Relaxed surfaces of La12RuIr6 (R-3)

Miller indices refer to the conventional cell with roughly a = 12.9 Å, c = 12.2 Å. A slab's termination, or an adsorbate's site, needn't be the most stable one. Unless it was free, the lattice is the bulk crystal's, which may come from another functional.

A (0001) slab with C added as an adsorbate (1 C, 12 Ir, 24 La and 2 Ru atoms), relaxed in r2SCAN with the first 19 atoms held:
39
Lattice="12.8035 0 0 6.4017 11.0881 0 0 0 22.547" pbc="T T F"
La 10.307 0.536 6.577
La 1.713 1.894 6.577
La 7.185 8.658 6.577
La 11.295 5.286 7.286
La 15.381 7.139 7.286
La 11.734 9.751 7.286
Ru 0 0 7.411
Ir 13.859 4.427 7.925
Ir 9.707 7.96 7.925
Ir 14.844 9.789 7.925
Ir 4.379 1.167 8.285
Ir 9.604 3.209 8.285
Ir 5.223 6.713 8.285
La 7.536 1.31 8.76
La 3.768 3.907 8.76
La 7.901 5.871 8.76
La 11.983 2.262 9.327
La 17.657 9.247 9.327
La 8.77 10.668 9.327
La 13.657 5.128 10.684
La 10.416 7.784 10.684
La 14.338 9.264 10.685
La 4.936 1.47 11.325
La 9.062 3.539 11.324
La 5.208 6.079 11.325
Ir 7.633 0.763 11.742
Ir 3.246 4.098 11.743
Ir 8.327 6.228 11.742
Ru 12.802 7.389 11.81
Ir 11.79 2.951 12.13
Ir 17.156 8.735 12.129
Ir 9.464 10.491 12.13
La 10.275 0.29 12.704
La 1.515 2.048 12.706
La 7.417 8.754 12.705
La 11.213 5.634 13.599
La 15.117 6.89 13.599
La 12.077 9.643 13.601
C 12.803 7.389 14.007

A (0001) slab (18 Ir, 36 La and 3 Ru atoms), relaxed in r2SCAN:
57
Lattice="12.8035 0 0 6.4017 11.0881 0 0 0 26.6131" pbc="T T F"
La 10.312 0.597 7.869
La 1.762 1.859 7.869
La 7.131 8.632 7.869
La 11.312 5.262 8.506
La 15.394 7.165 8.506
La 11.705 9.749 8.506
Ru 0 0 8.818
Ir 13.924 4.419 9.165
Ir 9.669 7.908 9.165
Ir 14.818 9.849 9.165
Ir 4.347 1.141 9.546
Ir 9.642 3.194 9.546
Ir 5.216 6.753 9.546
La 7.489 1.361 9.986
La 3.835 3.922 9.986
La 7.881 5.806 9.986
La 12.045 2.271 10.616
La 17.618 9.296 10.616
La 8.748 10.609 10.616
La 13.709 5.173 11.874
La 10.429 7.718 11.874
La 14.273 9.286 11.874
La 4.845 1.504 12.561
La 9.078 3.443 12.561
La 5.282 6.14 12.561
Ir 7.475 0.809 13.075
Ir 3.365 4.21 13.075
Ir 8.365 6.069 13.075
Ru 12.803 7.392 13.307
Ir 11.73 2.887 13.538
Ir 17.242 8.715 13.538
Ir 9.438 10.574 13.538
La 10.127 0.253 14.053
La 1.557 2.192 14.053
La 7.521 8.644 14.053
La 11.334 5.498 14.739
La 15.178 7.067 14.739
La 11.898 9.611 14.739
La 7.16 1.425 15.997
La 4.056 4.175 15.997
La 7.989 5.488 15.997
La 11.716 2.335 16.628
La 17.726 8.979 16.628
La 8.968 10.862 16.628
Ir 9.564 0.502 17.067
Ir 2.054 2.555 17.067
Ir 7.587 8.031 17.067
Ir 10.789 4.935 17.448
Ir 15.938 6.876 17.448
Ir 11.683 10.365 17.448
Ru 6.402 3.696 17.795
La 13.902 5.035 18.107
La 10.213 7.619 18.107
La 14.295 9.522 18.107
La 4.64 1.837 18.744
La 8.893 3.1 18.744
La 5.673 6.152 18.744

A (21-31) slab (18 Ir, 36 La and 3 Ru atoms), relaxed in r2SCAN:
57
Lattice="8.4366 0 0 -3.8362 17.2631 0 0 0 26.3255" pbc="T T F"
La 4.353 2.227 7.888
La 0.275 0.121 8.005
La 0.221 14.811 8.337
La 0.124 4.587 8.377
La -0.159 10.706 8.536
La 4.719 12.816 8.548
Ir 5.553 0.01 8.935
Ru 6.024 10.299 9.133
Ir 1.994 12.697 9.215
Ir 5.958 4.484 9.342
Ir 1.619 2.466 9.394
Ir 1.086 7.288 9.352
Ir -2.543 15.288 9.45
La -1.651 7.495 9.735
La 3.042 9.536 9.809
La 3.332 5.093 10.035
La 6.879 2.043 10.464
La 2.948 0.229 10.632
La 3.095 15.39 10.579
La -2.336 10.521 11.806
La 1.659 12.373 11.92
La 1.165 7.283 12.078
La 6.183 5.092 12.337
La 1.376 3.023 12.373
La -2.242 14.544 12.401
Ir 2.963 9.946 12.626
Ir 3.308 5.082 12.894
Ir -1.442 7.903 12.921
Ru 7.158 2.589 13.163
Ir 2.571 0.096 13.432
Ir 3.485 14.539 13.404
Ir -0.92 12.495 13.7
La 4.285 7.897 13.925
La 8.133 0.086 13.989
La 4.503 2.155 13.952
La 0.878 15.158 14.247
La 0.384 10.068 14.405
La 4.379 11.921 14.52
La 2.931 4.949 15.694
La -1.052 7.051 15.746
La 7.436 3.135 15.862
La 2.547 0.085 16.291
La -0.999 12.905 16.516
La 3.694 14.946 16.59
Ir 4.26 2.712 16.931
Ir 4.586 7.153 16.876
Ir -0.079 0.694 16.983
Ir 0.957 15.153 16.973
Ir 0.049 9.744 17.111
Ru 4.456 12.143 17.192
Ir 0.326 5.168 17.391
La 5.76 9.625 17.778
La 2.202 11.735 17.79
La 5.755 0.591 17.948
La 1.822 7.63 17.989
La 5.604 5.057 18.321
La 1.526 2.951 18.438

A (10-11) slab (12 Ir, 24 La and 2 Ru atoms), relaxed in r2SCAN:
38
Lattice="8.4366 0 0 -1.2787 8.3391 0 0 0 30.6566" pbc="T T F"
La 0.119 4.803 7.908
La 7.284 1.114 8.06
Ir 7.236 7.042 8.44
La 4.405 6.201 8.596
Ir 4.907 0.494 9.223
La 2.162 0.554 9.6
Ir -0.004 3.089 10.007
La 5.521 2.845 10.648
La 7.2 6.16 11.061
Ru 4.565 5.243 11.305
La 1.919 4.637 11.55
La 3.663 7.903 12
Ir 0.778 7.768 12.333
La 0.016 1.712 12.597
Ir 5.843 1.706 13.759
La 4.876 4.453 13.876
Ir 1.673 3.681 14.364
La 3.063 1.291 14.629
La 0.375 6.239 14.678
La 7.548 2.99 15.979
La 4.859 7.939 16.028
Ir 6.249 5.548 16.292
La 3.046 4.777 16.781
Ir 2.079 7.524 16.898
La -0.531 7.518 18.06
Ir 7.144 1.462 18.324
La 4.259 1.327 18.656
La 6.003 4.592 19.106
Ru 3.358 3.987 19.352
La 0.722 3.07 19.596
La 2.401 6.385 20.008
Ir -0.51 6.141 20.649
La 7.039 0.336 21.057
Ir 4.294 0.396 21.434
La 3.517 3.029 22.061
Ir 0.686 2.187 22.216
La 0.638 8.116 22.597
La -0.634 4.427 22.749

A (11-20) slab (24 Ir, 48 La and 4 Ru atoms), relaxed in r2SCAN with the first 26 atoms held:
76
Lattice="10.9899 0 0 3.9266 16.41 0 0 0 28.4435" pbc="T T F"
Ir 12.254 7.122 12.245
Ir 14.217 15.327 12.245
La 7.794 0.418 12.686
La 3.386 4.809 12.705
La 9.758 8.623 12.686
La 5.349 13.014 12.705
La 11.333 1.462 13.127
Ir 8.656 3.164 13.111
La 13.296 9.667 13.127
Ir 10.62 11.369 13.111
La 6.991 5.579 13.382
La 8.954 13.784 13.382
Ru 5.495 0 14.222
Ru 7.458 8.205 14.222
La 5.962 2.626 15.061
La 7.926 10.831 15.061
Ir 4.297 5.041 15.333
La 1.62 6.743 15.317
Ir 6.26 13.246 15.333
La 3.584 14.948 15.317
La 9.567 3.396 15.739
La 11.531 11.601 15.739
La 5.159 7.787 15.757
La 7.122 15.992 15.757
Ir 0.699 1.083 16.198
Ir 2.663 9.288 16.198
Ru 10.864 0.344 8.115
La 11.085 2.716 8.629
La 13.193 11.27 8.733
La 7.155 6.745 9.027
La 9.162 14.958 9.082
La 12.721 15.963 9.206
Ir 9.531 5.091 9.264
La 10.628 7.589 9.33
Ir 11.55 13.206 9.283
La 4.047 3.231 9.384
La 6.093 11.448 9.357
Ir 6.164 0.977 10.05
Ir 8.232 9.108 10.027
La 5.221 15.87 10.098
La 3.23 7.579 10.21
La 7.501 3.384 10.527
La 9.54 11.532 10.504
Ir 5.367 5.668 10.834
Ir 7.41 13.776 10.833
Ir 3.958 10.679 10.938
Ir 2.039 2.561 11.066
La 10.799 4.797 11.739
La 12.728 13.077 11.818
La 4.114 0.645 11.917
La 6.114 8.86 11.897
La 8.839 7.56 16.527
La 10.766 15.755 16.546
La 4.152 11.538 16.625
La 2.154 3.408 16.704
Ir 10.914 5.644 17.378
Ir 12.922 13.936 17.505
Ir 7.586 2.537 17.61
Ir 9.47 10.839 17.61
La 5.453 4.821 17.916
La 7.339 13.083 17.939
La 9.724 0.626 18.233
La 11.659 8.745 18.345
Ir 6.789 7.228 18.394
Ir 8.647 15.507 18.416
La 2.325 0.616 19.114
La 8.906 4.974 19.06
La 10.786 13.167 19.086
Ir 3.422 3.114 19.179
La 4.159 8.652 19.238
Ir 5.33 11.409 19.161
La 5.798 1.46 19.417
La 7.718 9.657 19.361
La 3.687 13.345 19.71
La 1.868 5.489 19.815
Ru 2.089 7.861 20.328
